Relaxed surfaces of Hf3Sc2N4 (C2/m)

Miller indices refer to the conventional cell with roughly a = 10.1 Å, b = 4.5 Å, c = 7.1 Å, beta = 135.0°. A slab's termination, or an adsorbate's site, needn't be the most stable one. Unless it was free, the lattice is the bulk crystal's, which may come from another functional.

A (010) slab with C added as an adsorbate (CHf12N16Sc8), relaxed in RPBE with the first 18 atoms held:
37
Lattice="7.2018 0 0 0.0312 7.2914 0 0 0 21.8033" pbc="T T F"
N 2.866 1.487 6.205
N 5.785 2.946 6.19
N 1.448 4.345 6.19
N 4.368 5.805 6.205
Sc 4.946 0.812 6.287
Sc 2.287 6.48 6.287
Hf 0.81 2.299 6.366
Hf 3.617 3.646 6.387
Hf 6.423 4.992 6.366
Hf 0 0 8.48
N 5.036 0.701 8.5
Hf 2.859 1.379 8.538
N 0.721 2.195 8.507
Sc 5.819 2.861 8.537
Sc 1.414 4.43 8.537
N 6.512 5.097 8.507
Hf 4.374 5.913 8.538
N 2.197 6.591 8.5
Sc 5.004 0.767 10.77
N 2.896 1.455 10.835
Hf 0.752 2.264 10.764
N 5.792 2.936 10.832
Hf 3.617 3.646 10.85
N 1.442 4.355 10.832
Hf 6.481 5.027 10.764
N 4.337 5.836 10.835
Sc 2.229 6.524 10.77
Hf 2.881 1.456 12.965
Sc 5.785 2.886 13.035
Sc 1.448 4.406 13.035
Hf 4.353 5.835 12.965
Hf 0 0 13.075
N 5.064 0.689 13.135
N 0.731 2.108 13.064
C 3.617 3.646 13.086
N 6.502 5.184 13.064
N 2.169 6.602 13.135

A (010) slab with O added as an adsorbate (Hf12N16OSc8), relaxed in RPBE with the first 18 atoms held:
37
Lattice="7.2018 0 0 0.0312 7.2914 0 0 0 21.8033" pbc="T T F"
N 2.866 1.487 6.205
N 5.785 2.946 6.19
N 1.448 4.345 6.19
N 4.368 5.805 6.205
Sc 4.946 0.812 6.287
Sc 2.287 6.48 6.287
Hf 0.81 2.299 6.366
Hf 3.617 3.646 6.387
Hf 6.423 4.992 6.366
Hf 0 0 8.48
N 5.036 0.701 8.5
Hf 2.859 1.379 8.538
N 0.721 2.195 8.507
Sc 5.819 2.861 8.537
Sc 1.414 4.43 8.537
N 6.512 5.097 8.507
Hf 4.374 5.913 8.538
N 2.197 6.591 8.5
Sc 5.006 0.774 10.755
N 2.9 1.463 10.811
Hf 0.75 2.259 10.755
N 5.773 2.947 10.824
Hf 3.617 3.646 10.788
N 1.46 4.345 10.824
Hf 6.483 5.032 10.755
N 4.333 5.828 10.811
Sc 2.227 6.518 10.755
Hf 0 0 12.947
Hf 2.826 1.374 12.923
Hf 4.407 5.917 12.923
Sc 5.842 2.854 12.995
O 3.617 3.646 13.043
Sc 1.391 4.437 12.995
N 5.037 0.698 13.124
N 0.756 2.154 13.098
N 6.477 5.137 13.098
N 2.196 6.594 13.124
